Relaxed point defects in V5SiC2 (I4/mcm)

Each is one defect in a periodic cell, named by the atoms that it adds and removes. Nearby atoms may have rearranged, and its site needn't be the most stable one. Unless it was free, the lattice is the bulk crystal's, which may come from another functional.

Ta in place of one V atom (C20Si10TaV49), relaxed in r2SCAN:
80
Lattice="8.5505 2.8502 -5.2182 -2.8502 8.5505 -5.2182 -2.8502 8.5505 5.2182" pbc="T T T"
V 3.743 10.499 -9.043
V 6.581 7.663 -6.617
V 4.804 9.447 -6.612
V 1.962 10.508 -6.614
V 3.745 12.296 -6.615
V 5.692 5.701 -5.221
C 2.017 6.538 -5.213
C -0.835 7.717 -5.215
C 4.864 7.718 -5.22
V 2.856 8.55 -5.218
C 0.843 9.38 -5.217
C 3.687 10.569 -5.221
V 0.026 11.386 -5.237
C 2.024 12.235 -5.223
C 4.869 13.421 -5.222
V 2.851 14.251 -5.219
C 0.834 15.082 -5.214
C 3.681 16.271 -5.211
C 2.014 17.93 -5.216
V 4.804 3.742 -3.825
V 1.958 4.81 -3.82
V 7.601 4.751 -3.834
V -1.96 6.592 -3.824
V 3.741 6.593 -3.825
V 0.896 7.659 -3.824
V 6.586 7.67 -3.827
V -0.882 9.438 -3.825
V 4.806 9.446 -3.828
V 1.975 10.502 -3.832
Ta -1.966 12.286 -3.772
V 3.748 12.296 -3.83
V 0.898 13.351 -3.83
V -0.899 15.147 -3.828
V 1.956 16.206 -3.826
Si 2.851 2.848 -2.61
Si -0.003 5.703 -2.611
Si 5.699 5.704 -2.61
Si -2.849 8.549 -2.61
Si 2.854 8.549 -2.608
Si 0.057 11.377 -2.581
Si 5.698 11.401 -2.611
Si 2.848 14.25 -2.612
Si -2.874 14.308 -2.58
Si 0 17.097 -2.609
V 0.887 3.739 -1.407
V 3.747 4.808 -1.396
V 1.958 6.596 -1.397
V -0.892 7.662 -1.395
V 4.806 7.655 -1.39
V 0.904 9.436 -1.383
V -1.949 10.508 -1.389
V 3.746 10.504 -1.393
V -3.745 12.303 -1.389
V 1.968 12.296 -1.385
V -0.891 13.361 -1.373
V 4.806 13.357 -1.398
V 0.892 15.143 -1.39
V -1.951 16.217 -1.382
C 0.84 1.985 -0.021
C -0.865 3.692 -0.023
C 2.032 4.883 -0.042
V -0.016 5.726 -0.019
C -2.024 6.543 -0.002
C 0.834 7.721 -0.002
V 2.852 8.548 0.002
V -2.852 8.556 -0.003
C -0.829 9.386 0.006
C 2.021 10.566 0.008
V 0.005 11.4 0.009
V 5.697 11.391 -0.003
C -2.016 12.236 0.006
C 3.672 12.219 -0.019
C 0.835 13.415 0.005
V -2.852 14.255 0.009
V -0.9 7.673 1.386
V 0.894 9.444 1.394
V -1.958 10.509 1.392
V -3.745 12.294 1.392
V -1.968 6.599 3.835
V -0.888 9.434 3.822

Ta in place of one Si atom (C20Si9TaV50), relaxed in r2SCAN:
80
Lattice="8.5505 2.8502 -5.2182 -2.8502 8.5505 -5.2182 -2.8502 8.5505 5.2182" pbc="T T T"
V 6.599 7.659 -6.6
V 4.789 9.419 -6.554
V 1.96 10.507 -6.599
V 3.719 12.317 -6.553
C -0.827 7.718 -5.251
C 2.02 17.933 -5.251
V 5.698 5.706 -5.225
C 2.019 6.534 -5.218
C 4.869 7.708 -5.207
V 2.847 8.545 -5.208
C 0.847 9.386 -5.224
C 3.684 10.567 -5.186
V 0.007 11.408 -5.225
C 2.009 12.238 -5.207
C 4.868 13.422 -5.186
V 2.846 14.259 -5.208
C 0.835 15.087 -5.218
C 3.688 16.259 -5.224
V 7.637 4.834 -3.881
V -1.931 6.57 -3.88
V -0.865 9.468 -3.88
V 0.872 19.036 -3.88
V 4.809 3.748 -3.837
V 1.961 4.812 -3.826
V 3.746 6.592 -3.826
V 0.898 7.656 -3.837
V 6.591 7.659 -3.817
V 4.804 9.438 -3.805
V 1.96 10.515 -3.817
V -1.951 12.297 -3.837
V 3.739 12.302 -3.804
V 0.893 13.36 -3.826
V -0.887 15.145 -3.826
V 1.957 16.208 -3.838
Si 2.865 2.859 -2.607
Si 0.005 5.704 -2.608
Si 5.701 5.701 -2.608
Si 2.841 8.545 -2.608
Ta -2.848 8.555 -2.609
Si 0.002 11.405 -2.608
Si -2.84 14.241 -2.608
Si 2.846 14.264 -2.608
Si 0.005 17.1 -2.608
V 0.899 3.75 -1.399
V 3.741 4.818 -1.389
V 1.965 6.586 -1.388
V 4.807 7.654 -1.4
V 0.896 9.448 -1.38
V 3.74 10.503 -1.412
V -3.743 12.296 -1.381
V 1.955 12.298 -1.399
V -0.881 13.365 -1.388
V 4.805 13.366 -1.412
V 0.887 15.14 -1.388
V -1.949 16.207 -1.399
V -0.864 7.638 -1.336
V -1.932 10.536 -1.335
C 0.837 2.022 -0.032
C -0.831 3.696 -0.006
C 2.021 4.867 0.001
V 0.01 5.695 0.01
C -2.012 6.533 0.032
C 0.847 7.717 0.011
V 2.849 8.547 -0.007
C -0.828 9.387 0.032
C 2.009 10.568 -0.006
V 0.01 11.41 0.011
C -2.012 12.247 0.012
C 3.684 12.236 -0.032
C 0.838 13.42 0
V -2.842 14.248 -0.007
V -2.847 8.553 0.096
V -0.883 7.652 1.414
V 0.896 9.44 1.402
V -1.947 10.516 1.414
V -3.734 12.295 1.402
Si -2.847 8.552 2.609
V -1.948 6.589 3.806
V -0.883 9.451 3.807
V -2.847 8.552 5.121

Ta in place of one C atom (C19Si10TaV50), relaxed in r2SCAN:
80
Lattice="8.5505 2.8502 -5.2182 -2.8502 8.5505 -5.2182 -2.8502 8.5505 5.2182" pbc="T T T"
V 3.753 10.526 -9.065
V 4.688 13.229 -9.012
V 6.573 7.698 -6.615
V 4.816 9.478 -6.586
V 1.973 10.526 -6.615
V 3.771 12.302 -6.623
C 2.082 12.199 -5.259
V 5.669 5.701 -5.222
C 2.03 6.536 -5.239
C -0.825 7.684 -5.24
C 4.857 7.727 -5.222
V 2.864 8.558 -5.211
C 0.867 9.353 -5.216
C 3.688 10.586 -5.2
V 0.036 11.289 -5.239
C 4.892 13.428 -5.231
V 2.908 14.267 -5.235
C 0.747 14.998 -5.2
C 3.697 16.274 -5.226
C 2.02 17.919 -5.23
V 2.858 19.9 -5.237
Ta -0.801 13.454 -4.505
V 1.955 4.812 -3.85
V 4.792 3.75 -3.843
V -1.952 6.575 -3.841
V 3.734 6.596 -3.837
V 0.904 7.639 -3.837
V 6.541 7.674 -3.822
V -0.87 9.383 -3.831
V 4.798 9.455 -3.818
V 1.981 10.493 -3.829
V -2.344 11.902 -3.778
V 3.804 12.306 -3.826
V 1.962 16.208 -3.822
V 1.307 13.291 -3.732
V -0.969 15.558 -3.735
Si -0.028 11.44 -2.695
Si -2.813 14.222 -2.692
Si 2.846 2.876 -2.593
Si 0.015 5.703 -2.598
Si 5.674 5.705 -2.61
Si -2.84 8.523 -2.615
Si 2.853 8.549 -2.612
Si 2.968 14.31 -2.563
Si 0.063 17.206 -2.561
V 0.839 3.689 -1.409
V 3.802 4.788 -1.401
V 1.933 6.663 -1.408
V 4.786 7.635 -1.39
V -0.899 7.683 -1.416
V 0.899 9.489 -1.417
V -1.94 10.483 -1.404
V 3.75 10.502 -1.407
V -3.761 12.292 -1.405
V 1.973 12.306 -1.399
V 4.838 13.35 -1.37
V -0.874 13.376 -1.433
V 0.912 15.161 -1.412
V -1.942 16.217 -1.389
C 0.79 7.794 -0.052
C 0.867 1.911 -0.044
C -0.926 3.715 -0.038
V -0.112 5.746 -0.023
C -2.053 6.577 0.007
V -2.842 8.575 0.002
V 2.859 8.607 -0.023
C -0.811 9.397 -0.002
C 2.022 10.597 -0.015
V 0.006 11.417 -0.029
C -2.004 12.235 -0.033
C 3.661 12.204 -0.046
C 0.83 13.424 -0.024
V -2.834 14.248 -0.033
V -0.906 7.681 1.39
V 0.903 9.512 1.382
V -1.937 10.512 1.386
V -3.703 12.311 1.373
Si -2.839 8.549 2.609
V -1.952 6.574 3.806
V -0.876 9.404 3.798
